Relaxed structures: I4/mmm In(101) on Fm-3m Ni(111)

4 cells of In(101) on 7 of Ni(111), with [1-1-1] along [2-31]; the film is strained by −1.9% and −2.5% in the plane and +3.7% along its normal. The learned potential PET-MAD placed the film on the substrate, for up to three pairs of terminations. DFT then relaxed up to 6 Å on each side of the interface, with the rest of the substrate held and the rest of the film rigid, and the same atoms of each slab alone.

The interface (In20Ni42), relaxed in r2SCAN+rVV10:
62
Lattice="-1.2265 6.3729 0 -4.9059 -4.2486 0 0 0 38.4" pbc="T T F"
Ni -4.906 -1.416 7.492
Ni -2.453 -1.416 7.492
Ni -3.679 0.708 7.492
Ni -1.226 0.708 7.492
Ni -4.906 2.832 7.492
Ni -2.453 2.832 7.492
Ni -1.226 4.957 7.492
Ni -4.906 -2.832 9.495
Ni -3.679 -0.708 9.495
Ni -1.226 -0.708 9.495
Ni -4.906 1.416 9.495
Ni -2.453 1.416 9.495
Ni -3.679 3.541 9.495
Ni -1.226 3.541 9.495
Ni -3.679 -2.124 11.498
Ni -4.906 0 11.498
Ni -2.453 0 11.498
Ni 0 0 11.498
Ni -3.679 2.124 11.498
Ni -1.226 2.124 11.498
Ni -2.453 4.249 11.498
Ni -4.906 -1.412 13.496
Ni -2.45 -1.416 13.505
Ni -3.679 0.708 13.491
Ni -1.228 0.704 13.496
Ni -4.9 2.831 13.497
Ni -2.454 2.834 13.505
Ni -1.226 4.954 13.505
Ni -4.905 -2.832 15.455
Ni -3.68 -0.695 15.489
Ni -1.222 -0.717 15.511
Ni -4.893 1.411 15.489
Ni -2.463 1.407 15.486
Ni -3.674 3.548 15.513
Ni -1.234 3.543 15.51
Ni -3.717 -2.095 17.437
Ni -6.094 2.146 17.431
Ni -1.235 2.085 17.425
Ni -4.923 0.002 17.523
Ni -2.44 -0.01 17.518
Ni -3.675 2.138 17.521
Ni -2.452 4.247 17.609
In -0.838 -0.354 19.738
In -3.658 0.701 19.729
In -1.028 2.987 19.74
In -4.187 3.648 19.736
In -3.076 -2.502 22.674
In -0.577 -0.426 22.671
In -3.672 0.645 22.679
In -1.255 2.743 22.668
In -4.812 -2.654 25.454
In -2.36 -0.53 25.454
In -5.426 0.532 25.454
In -2.973 2.656 25.454
In -4.212 -0.874 28.206
In -1.759 1.25 28.206
In -4.826 2.312 28.206
In -2.373 4.437 28.206
In -2.995 -2.273 30.974
In -0.542 -0.149 30.974
In -3.608 0.913 30.974
In -1.155 3.038 30.974

The strained slab of I4/mmm In(101) alone (In20), relaxed in r2SCAN+rVV10:
20
Lattice="-1.2265 6.3729 0 -4.9059 -4.2486 0 0 0 25.6" pbc="T T F"
In -4.22 -0.837 7.302
In -1.765 1.28 7.297
In -4.825 2.356 7.291
In -2.368 4.474 7.292
In -2.968 -2.316 10.06
In -0.503 -0.189 10.061
In -3.571 0.859 10.066
In -1.133 3 10.061
In -4.813 -2.655 12.79
In -2.36 -0.531 12.79
In -5.426 0.531 12.79
In -2.974 2.656 12.79
In -4.213 -0.875 15.542
In -1.76 1.249 15.542
In -4.826 2.312 15.542
In -2.373 4.436 15.542
In -2.995 -2.274 18.309
In -0.542 -0.15 18.309
In -3.609 0.912 18.309
In -1.156 3.037 18.309
